Relaxed structures: Na3LiI4

One point defect at a time was put into Na3LiI4: Li vacancy; Cu interstitial. The perfect cell has 32 atoms. Its lattice was held, and the atoms relaxed.

Na3LiI4 (P-43m), relaxed in PBE (GPAW):
{"group": "P-43m", "cell": {"a": 6.977}, "sites": [["I", "4e", 0.2663, 0.2663, 0.2663], ["Li", "1b", 0.5, 0.5, 0.5], ["Na", "3d", 0, 0, 0.5]]}

A neutral Li vacancy in Na3LiI4 (P-43m), 32-atom cell, spin-polarized, relaxed in PBE (GPAW):
{"group": "I-43m", "cell": {"a": 13.953}, "sites": [["I", "8c", 0.1193, 0.1193, 0.8807], ["I", "24g", 0.1164, 0.3833, 0.6167], ["Li", "6b", 0, 0, 0.5], ["Na", "24g", 0.0007, 0.2498, 0.2498]]}

A neutral Cu interstitial in Na3LiI4 (P-43m), 32-atom cell, spin-polarized, relaxed in PBE (GPAW):
33
Lattice="6.9765 6.9765 6.9765 -6.9765 6.9765 -6.9765 -6.9765 -6.9765 6.9765" pbc="T T T"
I -5.071 5.101 -5.071
Na -6.883 7.029 -3.498
Li -10.45 3.467 -3.427
Li -3.476 3.458 -3.418
Li -3.477 10.444 -3.408
I -8.769 5.143 -1.891
I -5.119 1.867 -1.762
I -1.834 5.057 -1.768
I -5.088 8.823 -1.767
I -1.856 12.056 -1.769
Na -10.451 0.031 0.071
Na -3.475 -0.005 0.071
Cu -10.451 3.466 0.071
Na -7.029 3.469 0.069
Na -3.475 6.925 0.071
Na 0.035 10.436 0.069
I -5.094 -1.897 1.911
I -1.831 1.867 1.904
I -5.116 5.057 1.91
I -1.862 8.823 1.909
I -8.782 1.792 2.015
I 1.819 5.143 2.032
Na -7.034 6.879 3.484
Na -6.892 -0.098 3.635
Li -3.473 3.458 3.56
Na -0.066 7.029 3.64
I -5.144 8.768 5.103
I -5.069 1.815 5.212
I -1.878 5.101 5.213
Na -6.897 -3.508 7.049
Na -3.475 -0.103 7.047
Na -0.008 3.459 7.049
I -1.88 1.815 8.882

A neutral Cu interstitial in Na3LiI4 (P-43m), 32-atom cell, spin-polarized, relaxed in optB88-vdW (SIESTA):
33
Lattice="6.902 6.902 6.902 -6.902 6.902 -6.902 -6.902 -6.902 6.902" pbc="T T T"
Na -6.756 7.014 -3.511
Li -10.338 3.431 -3.353
Li -3.44 3.42 -3.381
Li -3.44 10.333 -3.409
I -8.608 5.154 -1.923
I -5.094 1.862 -1.701
I -1.78 4.992 -1.716
I -5.03 8.727 -1.722
I -1.833 11.929 -1.73
Na -3.438 0.004 0.07
Na -10.34 0.082 0.07
Cu -10.34 3.429 0.07
Na -7.023 3.438 0.068
Na -3.438 6.829 0.07
Na 0.045 10.321 0.065
I -1.782 1.862 1.841
I -11.912 -1.83 1.85
I -5.095 4.992 1.857
I -1.845 8.727 1.862
I -8.628 1.703 2.042
I 1.733 5.154 2.063
Na -7.006 6.764 3.404
Li -3.436 3.42 3.521
Na -6.771 -0.138 3.638
Na -0.119 7.014 3.651
I -5.149 8.605 5
I -5.001 1.765 5.194
I -1.865 5.072 5.192
Na -6.754 -3.464 6.974
Na -3.438 -0.17 6.972
Na -0.019 3.419 6.977
I -1.875 1.765 8.75
I 1.86 5.027 8.772
